Relaxed structures from a DFT study of AlMe3 adsorbed on fluorinated monoclinic HfO2(-111), with 18.3 F per nm²

They can include metastable forms and reference structures, such as a clean host or a free molecule. Learned potentials proposed many of the starting structures, and made any amorphous part.

A slab (AlC3F48H9Hf36O48), relaxed in r2SCAN+rVV10 with the first 48 atoms held:
145
Lattice="11.8704 0 0 -4.9449 11.0328 0 0 0 32" pbc="T T F"
F 9.338 1.95 5.002
F 3.736 5.632 5
F -1.868 9.308 5
F 0.893 5.012 5.549
F 6.496 1.331 5.55
F 7.156 8.689 5.55
F 2.478 2.905 5.79
F 8.741 6.584 5.793
F 3.136 10.257 5.793
F -0.059 2.375 5.91
F 6.208 6.051 5.912
F 0.603 9.726 5.913
F 7.902 3.656 6.112
F 2.297 7.333 6.113
F -3.308 11.009 6.113
F 10.588 0.273 6.436
F 4.982 3.952 6.436
F -0.624 7.63 6.437
O 4.238 0.622 6.831
Hf 9.644 2.478 6.787
O -1.368 4.301 6.831
Hf 4.039 6.155 6.787
O 4.898 7.978 6.832
Hf -1.566 9.832 6.787
Hf 6.326 0.195 7.047
Hf 0.721 3.875 7.045
Hf 6.986 7.552 7.046
Hf 3.796 2.488 7.232
Hf -1.809 6.166 7.234
Hf 4.457 9.844 7.234
F 8.348 0.873 7.5
F 2.743 4.551 7.499
F -2.862 8.229 7.502
Hf 0.484 0.349 7.714
Hf 6.749 4.027 7.713
Hf 1.143 7.705 7.713
F 1.806 2.053 7.871
O 5.873 2.157 7.941
F 8.072 5.729 7.873
O 0.267 5.835 7.941
F 2.467 9.407 7.875
O 6.533 9.512 7.942
O -0.677 2.062 8.205
O 5.588 5.74 8.205
O -0.017 9.419 8.206
O 8.494 3.226 8.455
O 2.889 6.904 8.455
O -2.716 10.583 8.455
O 3.823 2.937 9.162
O -1.794 6.605 9.184
O 4.491 10.306 9.17
O 6.606 0.211 9.498
O 1.005 3.884 9.486
O 7.295 7.564 9.524
O 0.226 0.245 9.782
O 6.485 3.949 9.812
O 0.871 7.615 9.816
Hf 5.494 1.983 10.101
Hf -0.106 5.643 10.102
Hf 6.163 9.334 10.125
O -1.42 4.096 10.167
O 4.867 7.762 10.157
O 4.189 0.426 10.254
Hf -0.294 2.307 10.328
Hf 5.986 6.008 10.294
Hf 0.365 9.687 10.304
Hf 8.534 3.508 10.49
Hf 2.935 7.162 10.472
Hf -2.693 10.838 10.517
O 9.645 1.695 10.617
O 4.052 5.371 10.583
O -1.573 9.051 10.587
Hf 8.377 0.115 10.713
Hf 2.755 3.801 10.708
Hf -2.834 7.465 10.76
O 1.776 1.872 10.984
O 2.421 9.21 10.972
O 8.01 5.533 11.056
O 7.25 1.938 11.334
O 1.655 5.606 11.34
O -3.963 9.276 11.396
O 4.412 2.818 11.628
O -1.137 6.482 11.669
O 5.003 10.023 11.658
F -0.198 0.654 12.218
O -0.139 3.029 12.296
O 0.514 10.108 12.34
O 6.066 6.471 12.356
O 3.314 7.39 12.55
O 8.902 3.745 12.597
O 2.506 0.047 12.674
O 8.07 0.035 12.884
O 2.41 3.667 12.871
F 6.332 3.849 12.892
O -3.182 7.303 12.927
Hf 2.212 9.197 13.045
Hf 1.403 1.813 13.059
F 0.875 7.474 13.094
Hf 7.73 5.454 13.177
F 5.563 1.43 13.445
Hf 7.661 2.059 13.556
Hf 4.391 3.337 13.613
F 0.033 5.169 13.633
Hf 2.116 5.685 13.575
F 6.328 8.825 13.613
Hf 5.241 10.846 13.585
Hf -1.139 7.027 13.653
O -1.393 8.939 13.672
Hf -3.409 9.338 13.664
O 4.137 5.295 13.818
O 9.698 1.703 13.87
Hf 4.91 7.139 13.939
Hf -1.321 3.515 13.974
Hf -0.61 10.788 14.125
F 4.023 9.146 14.152
F 3.187 1.789 14.323
F -4.563 11.025 14.274
F -2.327 5.477 14.369
F 0.419 2.49 14.679
F 7.878 3.758 14.731
F 6.594 6.1 14.737
F 1.123 9.614 14.692
F 2.785 7.177 14.858
F -2.39 10.52 15.131
F 7.44 1.145 15.204
F 1.942 4.729 15.222
F 5.316 3.226 15.277
F -3.663 8.335 15.289
F -0.295 6.992 15.377
F 4.824 0.373 15.835
F -1.419 3.633 15.862
F 5.102 7.662 15.943
C 5.245 10.609 15.881
H 5.985 9.806 15.995
H 4.205 10.394 16.156
H 10.546 0.444 16.437
H 2.335 8.959 16.991
Al 4.878 8.768 17.372
C 3.002 8.781 17.837
H 7.366 8.576 17.882
H 2.708 7.821 18.272
C 6.453 8.643 18.48
H 2.784 9.549 18.585
H 6.418 7.757 19.121
H 6.554 9.508 19.141

A slab (AlC3F48H9Hf36O48), relaxed in r2SCAN+rVV10 with the first 48 atoms held:
145
Lattice="11.8704 0 0 -4.9449 11.0328 0 0 0 32" pbc="T T F"
F 9.338 1.95 5.002
F 3.736 5.632 5
F -1.868 9.308 5
F 0.893 5.012 5.549
F 6.496 1.331 5.55
F 7.156 8.689 5.55
F 2.478 2.905 5.79
F 8.741 6.584 5.793
F 3.136 10.257 5.793
F -0.059 2.375 5.91
F 6.208 6.051 5.912
F 0.603 9.726 5.913
F 7.902 3.656 6.112
F 2.297 7.333 6.113
F -3.308 11.009 6.113
F 10.588 0.273 6.436
F 4.982 3.952 6.436
F -0.624 7.63 6.437
O 4.238 0.622 6.831
Hf 9.644 2.478 6.787
O -1.368 4.301 6.831
Hf 4.039 6.155 6.787
O 4.898 7.978 6.832
Hf -1.566 9.832 6.787
Hf 6.326 0.195 7.047
Hf 0.721 3.875 7.045
Hf 6.986 7.552 7.046
Hf 3.796 2.488 7.232
Hf -1.809 6.166 7.234
Hf 4.457 9.844 7.234
F 8.348 0.873 7.5
F 2.743 4.551 7.499
F -2.862 8.229 7.502
Hf 0.484 0.349 7.714
Hf 6.749 4.027 7.713
Hf 1.143 7.705 7.713
F 1.806 2.053 7.871
O 5.873 2.157 7.941
F 8.072 5.729 7.873
O 0.267 5.835 7.941
F 2.467 9.407 7.875
O 6.533 9.512 7.942
O -0.677 2.062 8.205
O 5.588 5.74 8.205
O -0.017 9.419 8.206
O 8.494 3.226 8.455
O 2.889 6.904 8.455
O -2.716 10.583 8.455
O 3.8 2.903 9.174
O -1.805 6.563 9.2
O 4.471 10.226 9.179
O 6.606 0.201 9.478
O 0.968 3.911 9.498
O 7.284 7.548 9.535
O 0.209 0.231 9.815
O 6.466 3.908 9.805
O 0.866 7.605 9.823
Hf 5.478 1.979 10.105
Hf 6.186 9.309 10.087
Hf -0.138 5.668 10.158
O 4.216 0.419 10.251
Hf -0.309 2.306 10.288
O -1.415 4.087 10.326
Hf 5.974 5.968 10.299
O 4.892 7.76 10.318
Hf 0.364 9.663 10.289
O -1.585 9.052 10.421
O 9.588 1.654 10.482
Hf 8.518 3.443 10.485
O 4.003 5.358 10.467
Hf 2.923 7.136 10.508
Hf -2.663 10.84 10.522
Hf 8.341 0.093 10.697
Hf 2.73 3.818 10.704
Hf -2.812 7.48 10.786
O 1.72 1.881 10.929
O 8.021 5.459 10.996
O 2.437 9.195 10.991
O 7.187 1.873 11.374
O 1.63 5.605 11.367
O -3.95 9.274 11.382
O 5.14 10.23 11.638
O 4.459 2.905 11.673
O -1.195 6.549 11.75
O -0.366 2.412 12.332
O 5.902 5.972 12.36
O 0.452 9.949 12.355
O 2.764 0.299 12.578
O 8.79 3.533 12.608
O 3.306 7.375 12.591
O 2.33 3.611 12.812
O 8.428 7.159 12.821
O 3.093 10.952 12.856
Hf 1.438 1.773 13.04
F 0.754 7.47 13.041
F -4.712 11.007 13.029
Hf 7.686 5.304 13.074
O -1.84 8.934 13.06
Hf 2.157 9.076 13.094
F -0.089 4.695 13.237
F 6.105 8.415 13.209
F 6.34 3.591 13.462
F 5.374 1.3 13.574
Hf 7.653 1.863 13.588
Hf -3.756 9.09 13.629
Hf 5.151 10.586 13.57
Hf 4.258 3.222 13.651
Hf 1.791 5.563 13.764
Hf -1.316 7.143 13.77
O 9.659 1.398 14.044
O 3.907 5.128 14.005
Hf 4.789 6.899 14.021
Hf -0.775 10.493 14.014
Hf -1.417 3.287 14.095
F -2.324 5.382 14.233
F 3.955 9.142 14.363
F 2.98 1.895 14.519
F 0.298 2.097 14.696
F 6.665 5.959 14.698
F 1.328 9.923 14.683
F 8.387 3.362 14.909
F 2.57 7.123 14.853
F -2.802 10.424 14.859
F 0.114 6.275 14.966
F -0.618 8.647 15.04
F 6.496 9.908 14.984
F -3.025 7.818 15.068
F 1.755 4.35 15.227
F 7.242 1.154 15.305
F 4.97 3.087 15.62
F 5.018 7.38 15.842
F -1.083 3.795 15.878
H 5.399 0.787 16.017
C 4.454 0.261 16.18
H 3.531 0.814 16.36
H -0.353 10.506 16.917
H 2.177 2.726 17.202
Al 4.73 2.281 17.257
H 7.271 2.203 17.6
C 2.997 2.85 17.914
C 6.397 2.342 18.238
H 3.014 3.91 18.186
H 6.507 3.304 18.747
H 2.727 2.3 18.821
H 6.431 1.571 19.013

A slab (AlC3F48H9Hf36O48), relaxed in r2SCAN+rVV10 with the first 48 atoms held:
145
Lattice="11.8704 0 0 -4.9449 11.0328 0 0 0 32" pbc="T T F"
F 9.338 1.95 5.002
F 3.736 5.632 5
F -1.868 9.308 5
F 0.893 5.012 5.549
F 6.496 1.331 5.55
F 7.156 8.689 5.55
F 2.478 2.905 5.79
F 8.741 6.584 5.793
F 3.136 10.257 5.793
F -0.059 2.375 5.91
F 6.208 6.051 5.912
F 0.603 9.726 5.913
F 7.902 3.656 6.112
F 2.297 7.333 6.113
F -3.308 11.009 6.113
F 10.588 0.273 6.436
F 4.982 3.952 6.436
F -0.624 7.63 6.437
O 4.238 0.622 6.831
Hf 9.644 2.478 6.787
O -1.368 4.301 6.831
Hf 4.039 6.155 6.787
O 4.898 7.978 6.832
Hf -1.566 9.832 6.787
Hf 6.326 0.195 7.047
Hf 0.721 3.875 7.045
Hf 6.986 7.552 7.046
Hf 3.796 2.488 7.232
Hf -1.809 6.166 7.234
Hf 4.457 9.844 7.234
F 8.348 0.873 7.5
F 2.743 4.551 7.499
F -2.862 8.229 7.502
Hf 0.484 0.349 7.714
Hf 6.749 4.027 7.713
Hf 1.143 7.705 7.713
F 1.806 2.053 7.871
O 5.873 2.157 7.941
F 8.072 5.729 7.873
O 0.267 5.835 7.941
F 2.467 9.407 7.875
O 6.533 9.512 7.942
O -0.677 2.062 8.205
O 5.588 5.74 8.205
O -0.017 9.419 8.206
O 8.494 3.226 8.455
O 2.889 6.904 8.455
O -2.716 10.583 8.455
O 3.811 2.912 9.173
O -1.795 6.587 9.174
O 4.472 10.271 9.171
O 6.6 0.204 9.479
O 0.999 3.88 9.483
O 7.262 7.555 9.477
O 0.21 0.25 9.816
O 6.476 3.93 9.815
O 0.871 7.603 9.814
Hf 5.504 1.971 10.09
Hf -0.101 5.649 10.091
Hf 6.163 9.328 10.089
O 4.211 0.419 10.274
Hf -0.291 2.31 10.299
O -1.393 4.097 10.271
Hf 5.972 5.988 10.29
O 4.87 7.774 10.258
Hf 0.366 9.665 10.296
O 9.631 1.685 10.536
Hf 8.529 3.47 10.516
O 4.027 5.361 10.534
Hf 2.925 7.147 10.508
O -1.581 9.037 10.53
Hf -2.682 10.823 10.514
Hf 8.343 0.133 10.715
Hf 2.739 3.805 10.722
Hf -2.868 7.486 10.718
O 1.761 1.847 10.99
O 8.018 5.531 10.995
O 2.417 9.207 10.981
O 7.244 1.906 11.331
O 1.645 5.579 11.338
O -3.968 9.255 11.329
O 4.431 2.86 11.647
O -1.168 6.547 11.64
O 5.088 10.216 11.64
O -0.265 2.542 12.353
O 5.996 6.243 12.352
O 0.39 9.89 12.351
O 2.648 0.038 12.608
O 8.924 3.739 12.604
O 3.341 7.428 12.595
F 0.167 0.04 12.941
O 2.36 3.605 12.859
F 6.433 3.739 12.938
O -3.237 7.297 12.855
F 0.851 7.394 12.944
O 3.022 10.975 12.852
Hf 1.487 1.745 13.091
Hf 7.76 5.435 13.091
Hf 2.151 9.118 13.079
F 5.493 1.194 13.296
F -0.117 4.886 13.303
F 6.152 8.569 13.316
Hf 4.448 3.266 13.584
Hf -1.152 6.957 13.578
Hf 5.101 10.634 13.58
Hf 7.511 1.887 13.781
Hf 1.907 5.551 13.769
Hf -3.691 9.248 13.771
O 4.005 5.145 13.902
O 9.604 1.469 13.968
Hf -1.413 3.292 14.035
Hf 4.847 6.961 13.992
O -1.601 8.819 13.978
Hf -0.752 10.645 14.041
F 3.25 1.815 14.38
F -2.358 5.515 14.384
F 3.902 9.181 14.383
F 0.327 2.103 14.692
F 6.585 5.815 14.688
F 0.998 9.463 14.688
F 8.321 3.388 14.904
F 2.764 7.021 14.908
F -2.891 10.733 14.913
F 5.82 2.808 14.987
F 0.197 6.523 15.005
F 6.435 10.214 15.015
F 1.732 4.39 15.24
F 7.373 0.717 15.254
F 8.011 8.096 15.253
F 4.527 0.154 15.812
F -1.083 3.84 15.806
F 5.245 7.614 15.799
H 5.287 4.56 16.624
H 3.556 4.985 16.718
C 4.527 5.085 17.212
H 2.731 8.078 17.61
H 7.606 6.564 17.721
Al 5.055 6.942 17.667
H 4.438 4.508 18.141
C 3.635 8.18 18.22
H 7.237 8.223 18.181
H 3.953 9.226 18.156
C 6.9 7.187 18.281
H 7.019 6.92 19.336
H 3.325 8.02 19.257

A slab (AlC3F48H9Hf36O48), relaxed in r2SCAN+rVV10 with the first 48 atoms held:
145
Lattice="11.8704 0 0 -4.9449 11.0328 0 0 0 32" pbc="T T F"
F 9.338 1.95 5.002
F 3.736 5.632 5
F -1.868 9.308 5
F 0.893 5.012 5.549
F 6.496 1.331 5.55
F 7.156 8.689 5.55
F 2.478 2.905 5.79
F 8.741 6.584 5.793
F 3.136 10.257 5.793
F -0.059 2.375 5.91
F 6.208 6.051 5.912
F 0.603 9.726 5.913
F 7.902 3.656 6.112
F 2.297 7.333 6.113
F -3.308 11.009 6.113
F 10.588 0.273 6.436
F 4.982 3.952 6.436
F -0.624 7.63 6.437
O 4.238 0.622 6.831
Hf 9.644 2.478 6.787
O -1.368 4.301 6.831
Hf 4.039 6.155 6.787
O 4.898 7.978 6.832
Hf -1.566 9.832 6.787
Hf 6.326 0.195 7.047
Hf 0.721 3.875 7.045
Hf 6.986 7.552 7.046
Hf 3.796 2.488 7.232
Hf -1.809 6.166 7.234
Hf 4.457 9.844 7.234
F 8.348 0.873 7.5
F 2.743 4.551 7.499
F -2.862 8.229 7.502
Hf 0.484 0.349 7.714
Hf 6.749 4.027 7.713
Hf 1.143 7.705 7.713
F 1.806 2.053 7.871
O 5.873 2.157 7.941
F 8.072 5.729 7.873
O 0.267 5.835 7.941
F 2.467 9.407 7.875
O 6.533 9.512 7.942
O -0.677 2.062 8.205
O 5.588 5.74 8.205
O -0.017 9.419 8.206
O 8.494 3.226 8.455
O 2.889 6.904 8.455
O -2.716 10.583 8.455
O 3.811 2.916 9.17
O -1.794 6.59 9.175
O 4.471 10.265 9.174
O 6.602 0.201 9.477
O 0.995 3.881 9.478
O 7.264 7.557 9.484
O 0.211 0.248 9.815
O 6.476 3.928 9.815
O 0.871 7.607 9.814
Hf 5.503 1.973 10.088
Hf -0.101 5.649 10.091
Hf 6.165 9.327 10.091
O 4.21 0.419 10.258
Hf -0.294 2.311 10.296
O -1.394 4.096 10.273
Hf 5.974 5.988 10.299
O 4.872 7.775 10.271
Hf 0.367 9.666 10.291
O 9.63 1.683 10.531
Hf 8.528 3.468 10.514
O 4.026 5.363 10.535
Hf 2.924 7.148 10.515
O -1.578 9.039 10.534
Hf -2.68 10.825 10.508
Hf 8.342 0.132 10.717
Hf 2.738 3.811 10.714
Hf -2.866 7.483 10.723
O 1.757 1.852 10.981
O 8.026 5.524 10.99
O 2.413 9.209 10.995
O 7.242 1.9 11.329
O 1.639 5.584 11.33
O -3.96 9.257 11.339
O 4.428 2.862 11.639
O -1.174 6.538 11.648
O 5.097 10.225 11.641
O -0.27 2.537 12.351
O 6.001 6.22 12.353
O 0.391 9.921 12.352
O 2.681 0.073 12.594
O 8.913 3.716 12.608
O 3.318 7.416 12.604
F 0.191 0.039 12.944
O 2.362 3.62 12.851
F 6.432 3.718 12.939
O -3.246 7.283 12.86
F 0.828 7.417 12.938
O 3.028 10.975 12.856
Hf 1.49 1.764 13.079
Hf 7.752 5.423 13.091
Hf 2.155 9.112 13.091
F 5.491 1.214 13.315
F -0.112 4.873 13.297
F 6.148 8.564 13.304
Hf 4.441 3.28 13.579
Hf -1.157 6.945 13.584
Hf 5.114 10.635 13.578
Hf 7.519 1.893 13.771
Hf 1.906 5.566 13.781
Hf -3.699 9.229 13.771
O -1.6 8.823 13.904
O 9.609 1.464 13.977
Hf -1.412 3.29 14.041
O 3.998 5.147 13.968
Hf 4.853 6.969 14.035
Hf -0.758 10.639 13.991
F 3.242 1.828 14.382
F -2.355 5.492 14.38
F 3.907 9.193 14.384
F 0.338 2.108 14.688
F 6.592 5.781 14.692
F 0.98 9.492 14.688
F 8.319 3.379 14.912
F 2.716 7.066 14.904
F -2.841 10.7 14.908
F 5.775 2.859 15.014
F 0.214 6.489 14.989
F 6.462 10.201 15.005
F 7.997 8.067 15.242
F 7.351 0.741 15.253
F 1.767 4.396 15.254
F 4.589 0.265 15.795
F -1.078 3.831 15.812
F 5.182 7.518 15.806
H -0.328 8.261 16.641
H -2.06 8.684 16.729
C -1.09 8.788 17.226
H 2.054 0.751 17.571
Al -0.567 10.65 17.668
H 1.983 10.272 17.755
H 3.274 1.911 18.097
C 2.955 0.866 18.184
H 6.554 0.906 18.183
H -1.18 8.215 18.156
C 1.272 10.904 18.297
H 2.637 0.732 19.223
H 1.381 10.655 19.357

A slab (AlC3F48H9Hf36O48), relaxed in r2SCAN+rVV10 with the first 48 atoms held:
145
Lattice="11.8704 0 0 -4.9449 11.0328 0 0 0 32" pbc="T T F"
F 9.338 1.95 5.002
F 3.736 5.632 5
F -1.868 9.308 5
F 0.893 5.012 5.549
F 6.496 1.331 5.55
F 7.156 8.689 5.55
F 2.478 2.905 5.79
F 8.741 6.584 5.793
F 3.136 10.257 5.793
F -0.059 2.375 5.91
F 6.208 6.051 5.912
F 0.603 9.726 5.913
F 7.902 3.656 6.112
F 2.297 7.333 6.113
F -3.308 11.009 6.113
F 10.588 0.273 6.436
F 4.982 3.952 6.436
F -0.624 7.63 6.437
O 4.238 0.622 6.831
Hf 9.644 2.478 6.787
O -1.368 4.301 6.831
Hf 4.039 6.155 6.787
O 4.898 7.978 6.832
Hf -1.566 9.832 6.787
Hf 6.326 0.195 7.047
Hf 0.721 3.875 7.045
Hf 6.986 7.552 7.046
Hf 3.796 2.488 7.232
Hf -1.809 6.166 7.234
Hf 4.457 9.844 7.234
F 8.348 0.873 7.5
F 2.743 4.551 7.499
F -2.862 8.229 7.502
Hf 0.484 0.349 7.714
Hf 6.749 4.027 7.713
Hf 1.143 7.705 7.713
F 1.806 2.053 7.871
O 5.873 2.157 7.941
F 8.072 5.729 7.873
O 0.267 5.835 7.941
F 2.467 9.407 7.875
O 6.533 9.512 7.942
O -0.677 2.062 8.205
O 5.588 5.74 8.205
O -0.017 9.419 8.206
O 8.494 3.226 8.455
O 2.889 6.904 8.455
O -2.716 10.583 8.455
O 3.808 2.896 9.17
O -1.801 6.602 9.17
O 4.477 10.247 9.19
O 6.591 0.187 9.531
O 0.99 3.887 9.471
O 7.258 7.542 9.512
O 0.208 0.242 9.823
O 6.474 3.908 9.814
O 0.875 7.617 9.817
Hf 5.505 1.94 10.081
Hf -0.124 5.662 10.093
Hf 6.146 9.32 10.098
O -1.406 4.101 10.238
O 4.192 0.416 10.297
Hf -0.323 2.316 10.288
Hf 5.974 5.964 10.296
O 4.869 7.739 10.293
Hf 0.388 9.672 10.324
O 9.627 1.685 10.384
Hf 8.545 3.445 10.471
O 4.01 5.349 10.522
Hf 2.921 7.162 10.509
Hf -2.691 10.811 10.506
O -1.573 9.035 10.556
Hf 2.734 3.8 10.677
Hf -2.861 7.47 10.747
Hf 8.41 0.113 10.868
O 1.735 1.867 10.982
O 8.037 5.482 11.009
O 2.398 9.169 11.116
O 1.619 5.582 11.335
O 7.198 1.889 11.37
O -3.953 9.259 11.357
O 4.436 2.858 11.648
O -1.209 6.483 11.642
O 5.047 10.084 11.668
O -0.31 2.62 12.38
O 5.997 6.109 12.355
O 0.392 9.995 12.404
O 2.621 0.097 12.617
O 8.92 3.584 12.582
O 3.28 7.259 12.637
O 2.381 3.646 12.841
F 0.132 0.133 12.856
O 8.583 7.249 12.885
Hf 1.427 1.807 13.049
F 0.698 7.396 12.959
Hf 7.755 5.341 13.094
F 6.387 3.673 13.189
Hf 2.097 9.001 13.24
F 6.246 8.5 13.306
O 2.891 10.828 13.268
Hf 7.808 1.867 13.422
F 5.496 1.36 13.538
F -0.083 5.003 13.49
Hf 4.371 3.303 13.567
Hf 1.985 5.653 13.597
Hf -1.263 6.975 13.623
Hf 5.027 10.736 13.559
Hf -3.701 9.296 13.741
O -1.625 8.899 13.779
O 4.008 5.19 13.994
Hf 4.938 6.991 13.994
Hf -0.776 10.692 13.954
Hf -1.408 3.322 14.183
F 4.067 9.008 14.318
O 9.673 1.504 14.379
F 3.175 1.843 14.38
F -2.378 5.413 14.351
F 0.413 2.272 14.735
F 6.686 5.931 14.706
F 8.218 3.483 14.822
F 2.283 7.342 14.786
F 0.84 9.591 14.796
F 6.575 10.251 14.914
F -2.741 10.693 14.982
F 1.751 4.704 15.232
F -0.326 6.871 15.29
F 8.145 8.153 15.264
F 7.148 1.211 15.454
F 5.205 3.029 15.526
F 4.644 0.473 15.9
F 4.875 7.168 15.879
F -1.15 3.85 15.975
H 3.91 10.625 16.232
Al 5.816 1.655 16.45
H 10.886 0.986 16.953
H 5.058 9.674 17.177
C 4.382 10.529 17.216
C 10.039 0.78 17.61
H 9.374 1.645 17.563
H 3.575 10.279 17.909
C 6.058 1.899 18.325
H 6.723 2.742 18.524
H 10.425 0.715 18.629
H 6.502 1.016 18.79
H 5.113 2.098 18.834
